Relaxed structures: Al0.8125Ga0.1875As/Al0.1875Ga0.8125As0.75P0.25 on GaAs(001)

Each layer is strained to the substrate's lattice, and an alloy is one quasirandom cell.

A superlattice of the two layers (Al24As42Ga24P6), relaxed in r2SCAN:
96
Lattice="7.9917 0 0 0 7.9917 0 0 0 33.679" pbc="T T T"
Al 3.995 0.045 0.715
Ga 4.007 3.96 0.698
Al 7.984 3.992 0.726
Al 0.003 0.004 0.75
As 2.01 0.008 2.146
As 5.985 0.01 2.145
As 2.004 3.988 2.124
As 5.99 3.985 2.142
Al 2.009 5.988 3.541
Al 2 2.003 3.56
Al 5.992 1.998 3.57
Ga 5.983 5.992 3.553
As 0.003 2 4.976
As 3.994 1.995 4.979
As 0.006 5.992 4.96
As 3.991 5.997 4.977
Al 3.997 0 6.399
Ga 3.997 3.997 6.392
Al 7.991 3.999 6.385
Al 0 7.988 6.387
As 1.994 3.997 7.809
As 5.998 3.997 7.809
As 1.997 7.989 7.81
As 5.996 7.991 7.811
Al 1.998 1.999 9.226
Al 5.993 2 9.227
Al 1.999 5.992 9.227
Al 5.993 5.991 9.228
As 0 2.001 10.644
As 3.996 1.995 10.645
As 0.001 5.991 10.642
As 3.995 5.996 10.643
Al 0.005 3.998 12.062
Ga 3.994 3.998 12.068
Al 3.996 7.989 12.065
Al 7.991 7.99 12.057
As 1.995 -0.001 13.473
As 5.996 0.001 13.475
As 1.994 3.996 13.497
As 5.999 3.994 13.479
Al 1.998 1.985 14.901
Al 5.992 1.996 14.894
Al 1.994 6.006 14.901
Ga 5.997 5.994 14.899
As 4 1.987 16.306
As 7.987 1.988 16.307
As 3.997 6.004 16.306
As 7.99 6.004 16.326
Ga 0 3.988 17.717
Ga 3.995 3.998 17.702
Ga 4.037 7.989 17.741
Ga 7.948 0.009 17.758
As 2.006 0.011 19.131
P 5.984 0.012 19.111
As 2.006 3.983 19.131
As 5.985 3.986 19.113
Al 5.95 1.955 20.498
Ga 2 5.995 20.519
Ga 5.991 6.039 20.452
Al 2.047 1.995 20.567
P 4.023 1.99 21.899
As 7.969 1.991 21.888
As 4.021 5.999 21.895
As 7.965 6.001 21.893
Ga 4.045 0.039 23.273
Ga 7.942 0.002 23.308
Ga 4.052 3.954 23.265
Ga 7.936 3.994 23.297
As 2.005 0.007 24.649
P 5.986 0.007 24.651
As 2.004 3.989 24.65
P 5.987 3.988 24.65
Ga 5.993 1.998 25.979
Ga 5.988 5.993 25.965
Al 1.997 1.991 26.061
Ga 2.004 6.001 26.05
As 4.02 1.99 27.426
As 7.967 1.988 27.427
As 4.022 6 27.423
As 7.966 6.002 27.426
Ga 4.011 3.999 28.818
Ga 7.976 3.992 28.826
Ga 7.934 0.004 28.866
Ga 4.052 7.988 28.85
As 2.006 0.01 30.218
P 5.984 0.009 30.241
As 2.004 3.984 30.219
As 5.987 3.989 30.246
Al 5.948 1.954 31.627
Ga 1.999 5.994 31.608
Ga 5.991 6.04 31.585
Al 2.044 1.995 31.654
P 4.003 1.989 33.011
As 7.984 1.988 33.004
As 4.001 6.006 33.012
As 7.985 6.004 33.013
